Relaxed structures: P63/mmc PdTe(10-10) on P4/mmm NbIr(110)

2 cells of PdTe(10-10) on 3 of NbIr(110), with [1-210] along [1-10]; the film is strained by +1.4% and −3.2% in the plane and +1.7% along its normal. The learned potential PET-MAD placed the film on the substrate, for up to three pairs of terminations. DFT then relaxed up to 6 Å on each side of the interface, with the rest of the substrate held and the rest of the film rigid, and the same atoms of each slab alone.

The interface (18 Ir, 18 Nb, 16 Pd and 16 Te atoms), relaxed in r2SCAN+rVV10:
68
Lattice="0 4.0346 0 -11.5709 0 0 0 0 38.4" pbc="T T F"
Nb -11.568 2.021 6.532
Nb -7.711 2.021 6.532
Nb -3.854 2.021 6.532
Ir -9.642 0.002 6.634
Ir -5.785 0.002 6.634
Ir -1.928 0.002 6.634
Nb -11.569 0.004 8.58
Nb -7.712 0.004 8.58
Nb -3.855 0.004 8.58
Ir -9.645 2.019 8.561
Ir -5.788 2.019 8.561
Ir -1.931 2.019 8.561
Ir -9.645 0.002 10.609
Ir -5.788 0.002 10.609
Ir -1.931 0.002 10.609
Nb -7.717 2.021 10.599
Nb -3.86 2.021 10.599
Nb -0.003 2.021 10.599
Ir -9.648 2.011 12.646
Ir -5.789 2.021 12.608
Ir -1.926 2.011 12.645
Nb -7.711 4.03 12.599
Nb -3.865 4.029 12.589
Nb -0.003 4.03 12.716
Ir -5.784 0.019 14.604
Nb -7.739 1.993 14.614
Nb -3.832 1.992 14.602
Nb -0.002 1.992 14.633
Ir -9.58 4.017 14.732
Ir -2.002 4.016 14.732
Ir -5.777 2.106 16.438
Nb -0.006 3.987 16.602
Ir -9.595 2.011 16.675
Ir -1.984 2.011 16.672
Nb -7.644 3.992 16.827
Nb -3.944 3.995 16.836
Te -0.007 1.953 18.635
Pd -9.55 4.029 18.662
Pd -2.04 4.029 18.662
Te -5.803 1.392 18.875
Pd -7.264 3.415 19.999
Pd -4.334 3.421 19.994
Te -8.798 1.413 20.911
Te -2.799 1.419 20.905
Te -0.015 3.375 22.157
Te -5.798 3.339 22.34
Pd -10.148 1.336 23.349
Pd -1.452 1.336 23.347
Pd -7.285 1.314 23.411
Pd -4.314 1.314 23.413
Te -8.694 3.341 24.635
Te -2.909 3.341 24.635
Te -5.801 1.323 25.825
Te -0.016 1.323 25.825
Pd -10.158 3.341 27.059
Pd -7.243 3.34 27.061
Pd -4.373 3.341 27.059
Pd -1.458 3.34 27.061
Te -8.703 1.323 28.244
Te -2.917 1.323 28.244
Te -5.811 3.341 29.593
Te -0.025 3.341 29.593
Pd -10.122 1.32 30.658
Pd -7.288 1.325 30.657
Pd -4.337 1.32 30.658
Pd -1.503 1.325 30.657
Te -8.702 3.341 31.909
Te -2.917 3.341 31.909

The strained slab of P63/mmc PdTe(10-10) alone (16 Pd and 16 Te atoms), relaxed in r2SCAN+rVV10:
32
Lattice="0 4.0346 0 -11.5709 0 0 0 0 26.88" pbc="T T F"
Te -5.798 1.369 6.809
Te -0.012 1.369 6.809
Pd -10.151 3.386 8.034
Pd -7.23 3.386 8.034
Pd -4.366 3.386 8.034
Pd -1.444 3.386 8.034
Te -8.69 1.369 9.09
Te -2.905 1.369 9.09
Te -5.796 3.386 10.445
Te -0.01 3.386 10.445
Pd -10.133 1.369 11.601
Pd -7.246 1.369 11.598
Pd -4.348 1.369 11.601
Pd -1.46 1.369 11.598
Te -8.688 3.386 12.845
Te -2.903 3.386 12.845
Te -5.795 1.368 14.035
Te -0.01 1.368 14.035
Pd -10.152 3.385 15.269
Pd -7.237 3.384 15.271
Pd -4.367 3.385 15.269
Pd -1.452 3.384 15.271
Te -8.697 1.368 16.454
Te -2.911 1.368 16.454
Te -5.805 3.386 17.803
Te -0.02 3.386 17.803
Pd -10.116 1.365 18.869
Pd -7.283 1.369 18.867
Pd -4.331 1.365 18.869
Pd -1.497 1.369 18.867
Te -8.696 3.386 20.119
Te -2.911 3.386 20.119
